Relaxed structures: R-3c LaAlO3(01-12) on Pnma Sr2Ge(001)

3 cells of LaAlO3(01-12) on 2 of Sr2Ge(001), with [01-1-1] along [010]; the film is strained by +1.1% and −3.7% in the plane and +1.2% along its normal. The learned potential PET-MAD placed the film on the substrate, for up to three pairs of terminations. DFT then relaxed up to 6 Å on each side of the interface, with the rest of the substrate held and the rest of the film rigid, and the same atoms of each slab alone.

The interface (30 Al, 20 Ge, 30 La, 90 O and 40 Sr atoms), relaxed in r2SCAN+rVV10:
210
Lattice="5.1402 0 0 0 16.2206 0 0 0 56" pbc="T T F"
Sr 3.856 3.68 6.94
Sr 3.856 11.79 6.94
Sr 1.278 7.034 7.582
Sr 1.278 15.145 7.582
Ge 1.282 2.035 7.738
Ge 1.282 10.145 7.738
Sr 3.851 1.112 9.339
Sr 3.851 9.222 9.339
Ge 3.847 6.03 9.378
Ge 3.847 14.14 9.378
Sr 1.282 3.962 10.188
Sr 1.282 12.072 10.188
Sr 1.285 7.96 11.628
Sr 1.285 16.07 11.628
Ge 3.855 2.056 12.33
Ge 3.855 10.167 12.33
Sr 3.855 5.287 12.552
Sr 3.855 13.398 12.552
Sr 1.285 2.823 14.057
Sr 1.285 10.933 14.057
Ge 1.285 6.054 14.279
Ge 1.285 14.164 14.279
Sr 3.855 0.151 14.981
Sr 3.855 8.261 14.981
Sr 3.855 4.206 16.413
Sr 3.855 12.316 16.413
Ge 1.285 1.999 17.115
Ge 1.285 10.109 17.115
Sr 1.285 6.878 17.337
Sr 1.285 14.988 17.337
Sr 3.855 1.232 18.842
Sr 3.855 9.343 18.842
Ge 3.855 6.111 19.064
Ge 3.855 14.222 19.064
Sr 1.285 3.904 19.766
Sr 1.285 12.015 19.766
Sr 1.285 7.96 21.197
Sr 1.285 16.07 21.197
Ge 3.855 2.056 21.9
Ge 3.855 10.167 21.9
Sr 3.855 5.287 22.121
Sr 3.855 13.398 22.121
Sr 1.285 2.823 23.627
Sr 1.285 10.933 23.627
Ge 1.285 6.054 23.848
Ge 1.285 14.164 23.848
Sr 3.857 8.36 24.531
Sr 3.856 16.148 24.457
Sr 3.85 4.859 25.58
Sr 3.855 12.1 26.004
Ge 3.843 2.073 26.538
Ge 1.285 10.662 26.801
Sr 1.284 14.46 27.204
Sr 1.283 7.747 27.331
Sr 1.274 3.365 27.53
Ge 3.854 0.107 28.113
Ge 3.852 5.923 28.385
O 1.281 13.821 29.813
O 1.28 2.971 29.89
O 1.285 8.371 29.862
Sr 3.855 8.721 29.872
La 1.281 11.287 29.868
La 1.283 0.442 30.035
Sr 3.85 3.102 29.955
Sr 3.853 13.925 30.002
La 1.281 5.902 30.131
O 0.017 9.943 31.736
O 2.575 9.909 31.747
Al 1.281 13.943 31.749
O 2.577 15.329 31.729
O 0.006 15.353 31.727
Al 1.279 3.129 31.789
O 2.583 4.497 31.767
O 5.139 4.523 31.766
Al 1.279 8.559 31.752
O 2.566 1.73 31.903
O 5.11 1.754 31.9
O 2.559 7.147 31.934
O 5.11 7.176 31.92
Al 3.851 11.246 31.87
O 2.557 12.579 31.91
O 5.121 12.604 31.911
Al 3.851 0.406 31.988
Al 3.85 5.829 31.971
La 3.852 3.134 33.746
O 1.273 3.238 33.727
La 3.849 8.565 33.713
O 1.268 8.657 33.724
La 1.282 11.231 33.705
La 3.854 13.899 33.741
O 1.276 14.089 33.721
O 3.849 0.285 33.792
La 1.282 0.405 33.785
O 3.852 5.697 33.793
La 1.282 5.847 33.796
O 3.849 11.122 33.753
O 0.056 1.707 35.573
O 2.628 1.848 35.564
O 0.06 7.114 35.579
O 2.627 7.257 35.56
O 0.057 12.524 35.559
O 2.63 12.666 35.559
Al 3.845 0.42 35.685
Al 1.275 3.126 35.664
O 2.493 4.548 35.749
Al 3.845 5.839 35.683
Al 1.275 8.543 35.658
O 2.493 9.955 35.749
Al 3.845 11.237 35.668
Al 1.275 13.937 35.658
O 2.493 15.362 35.749
O 5.064 4.411 35.755
O 5.064 9.818 35.755
O 5.064 15.225 35.755
La 1.27 0.424 37.575
O 3.837 0.548 37.573
O 1.274 3.003 37.573
La 3.842 3.127 37.572
La 1.27 5.831 37.575
O 3.837 5.955 37.573
O 1.274 8.41 37.573
La 3.842 8.534 37.572
La 1.27 11.238 37.575
O 3.837 11.362 37.573
O 1.274 13.817 37.573
La 3.842 13.941 37.572
O 2.623 4.408 39.397
O 0.054 4.551 39.391
O 2.623 9.815 39.397
O 0.054 9.958 39.391
O 2.623 15.222 39.397
O 0.054 15.365 39.391
Al 3.837 0.424 39.485
Al 1.267 3.127 39.485
Al 3.837 5.831 39.485
Al 1.267 8.534 39.485
Al 3.837 11.238 39.485
Al 1.267 13.941 39.485
O 2.484 1.707 39.579
O 5.053 1.845 39.573
O 2.484 7.114 39.579
O 5.053 7.252 39.573
O 2.484 12.521 39.579
O 5.053 12.659 39.573
O 3.834 0.3 41.397
La 1.262 0.424 41.396
La 3.83 3.127 41.398
O 1.257 3.251 41.397
O 3.834 5.707 41.397
La 1.262 5.831 41.396
La 3.83 8.534 41.398
O 1.257 8.658 41.397
O 3.834 11.114 41.397
La 1.262 11.238 41.396
La 3.83 13.941 41.398
O 1.257 14.065 41.397
O 0.043 1.705 43.221
O 2.614 1.848 43.215
O 0.043 7.112 43.221
O 2.614 7.255 43.215
O 0.043 12.518 43.221
O 2.614 12.662 43.215
Al 3.827 0.423 43.309
Al 1.257 3.127 43.308
Al 3.827 5.83 43.309
Al 1.257 8.534 43.308
Al 3.827 11.237 43.309
Al 1.257 13.941 43.308
O 5.044 4.411 43.403
O 2.473 4.548 43.397
O 5.044 9.818 43.403
O 2.473 9.955 43.397
O 5.044 15.225 43.403
O 2.473 15.362 43.397
La 1.248 0.432 45.182
O 3.821 0.584 45.153
La 1.248 5.839 45.182
O 3.821 5.99 45.153
La 1.248 11.245 45.182
O 3.821 11.397 45.153
O 1.261 2.979 45.273
La 3.82 3.142 45.302
O 1.261 8.386 45.273
La 3.82 8.548 45.302
O 1.261 13.793 45.273
La 3.82 13.955 45.302
Al 3.82 0.451 46.926
Al 3.82 5.858 46.926
Al 3.82 11.265 46.926
O 2.56 4.517 47.036
O 5.128 4.563 47.026
O 2.56 9.924 47.036
O 5.128 9.97 47.026
O 2.56 15.331 47.036
O 5.128 15.377 47.026
O 2.497 1.64 47.27
O 5.092 1.694 47.268
Al 1.252 3.05 47.299
O 2.497 7.047 47.27
O 5.092 7.101 47.268
Al 1.252 8.457 47.299
O 2.497 12.454 47.27
O 5.092 12.507 47.268
Al 1.252 13.864 47.299
La 1.252 0.162 48.809
La 1.252 5.569 48.809
La 1.252 10.976 48.809
O 1.252 3.461 49.09
O 1.252 8.868 49.09
O 1.252 14.275 49.09

The strained slab of R-3c LaAlO3(01-12) alone (30 Al, 30 La and 90 O atoms), relaxed in r2SCAN+rVV10:
150
Lattice="5.1402 0 0 0 16.2206 0 0 0 33.6" pbc="T T F"
O 1.29 2.772 7.18
O 1.29 8.179 7.18
O 1.29 13.586 7.18
La 1.288 0.639 7.473
La 1.288 6.046 7.473
La 1.288 11.453 7.473
Al 1.284 3.197 8.961
O 0.021 4.613 8.984
O 2.569 4.592 8.99
Al 1.284 8.604 8.961
O 0.021 10.02 8.984
O 2.569 9.999 8.99
Al 1.284 14.011 8.961
O 0.021 15.427 8.985
O 2.569 15.406 8.99
O 5.126 1.74 9.247
O 5.126 7.147 9.246
O 5.126 12.554 9.247
Al 3.856 0.414 9.347
O 2.565 1.723 9.258
Al 3.856 5.82 9.347
O 2.565 7.129 9.258
Al 3.856 11.227 9.347
O 2.565 12.536 9.258
La 3.857 3.122 10.965
O 1.274 3.304 10.993
La 3.857 8.528 10.965
O 1.274 8.71 10.993
La 3.857 13.935 10.965
O 1.274 14.117 10.993
O 3.857 0.261 11.12
La 1.288 0.428 11.095
O 3.857 5.668 11.12
La 1.288 5.835 11.095
O 3.857 11.075 11.12
La 1.288 11.242 11.095
O 0.063 1.72 12.874
O 2.635 1.863 12.852
O 0.063 7.127 12.874
O 2.635 7.27 12.852
O 0.063 12.534 12.874
O 2.635 12.677 12.852
Al 3.851 0.429 12.992
Al 1.28 3.143 12.951
Al 3.851 5.836 12.992
Al 1.28 8.55 12.951
Al 3.851 11.242 12.992
Al 1.28 13.957 12.951
O 5.069 4.419 13.066
O 2.498 4.556 13.06
O 5.069 9.825 13.066
O 2.498 9.963 13.06
O 5.069 15.232 13.066
O 2.498 15.37 13.06
La 1.275 0.432 14.885
O 3.842 0.556 14.884
O 1.279 3.011 14.884
La 3.847 3.135 14.883
La 1.275 5.838 14.885
O 3.842 5.963 14.884
O 1.279 8.418 14.884
La 3.847 8.542 14.883
La 1.275 11.245 14.885
O 3.842 11.37 14.884
O 1.279 13.825 14.884
La 3.847 13.949 14.883
O 2.627 4.416 16.708
O 0.059 4.559 16.702
O 2.627 9.823 16.708
O 0.059 9.966 16.702
O 2.627 15.23 16.708
O 0.059 15.373 16.702
Al 3.842 0.432 16.795
Al 1.272 3.135 16.796
Al 3.842 5.839 16.795
Al 1.272 8.542 16.796
Al 3.842 11.246 16.795
Al 1.272 13.949 16.796
O 2.489 1.715 16.89
O 5.058 1.853 16.883
O 2.489 7.122 16.89
O 5.058 7.26 16.883
O 2.489 12.529 16.89
O 5.058 12.666 16.883
O 3.839 0.308 18.707
La 1.267 0.432 18.706
La 3.835 3.135 18.709
O 1.262 3.259 18.707
O 3.839 5.715 18.707
La 1.267 5.839 18.706
La 3.835 8.542 18.709
O 1.262 8.666 18.707
O 3.839 11.121 18.707
La 1.267 11.245 18.706
La 3.835 13.949 18.709
O 1.262 14.073 18.707
O 0.048 1.713 20.532
O 2.619 1.856 20.526
O 0.048 7.119 20.532
O 2.619 7.263 20.526
O 0.048 12.526 20.532
O 2.619 12.67 20.526
Al 3.832 0.431 20.619
Al 1.262 3.135 20.619
Al 3.832 5.838 20.619
Al 1.262 8.542 20.619
Al 3.832 11.245 20.619
Al 1.262 13.949 20.619
O 5.049 4.419 20.713
O 2.478 4.556 20.707
O 5.049 9.825 20.713
O 2.478 9.963 20.707
O 5.049 15.232 20.713
O 2.478 15.37 20.707
La 1.253 0.44 22.493
O 3.826 0.592 22.464
La 1.253 5.847 22.493
O 3.826 5.998 22.464
La 1.253 11.253 22.493
O 3.826 11.405 22.464
O 1.266 2.987 22.584
La 3.825 3.149 22.613
O 1.266 8.394 22.584
La 3.825 8.556 22.613
O 1.266 13.801 22.584
La 3.825 13.963 22.613
Al 3.825 0.459 24.236
Al 3.825 5.866 24.236
Al 3.825 11.273 24.236
O 2.565 4.525 24.347
O 5.133 4.571 24.337
O 2.565 9.932 24.347
O 5.133 9.978 24.337
O 2.565 15.339 24.347
O 5.133 15.385 24.337
O 2.502 1.648 24.581
O 5.097 1.702 24.579
Al 1.256 3.058 24.61
O 2.502 7.055 24.581
O 5.097 7.108 24.579
Al 1.256 8.465 24.61
O 2.502 12.462 24.581
O 5.097 12.515 24.579
Al 1.256 13.872 24.61
La 1.257 0.17 26.12
La 1.257 5.577 26.12
La 1.257 10.984 26.12
O 1.257 3.469 26.401
O 1.257 8.876 26.401
O 1.257 14.283 26.401
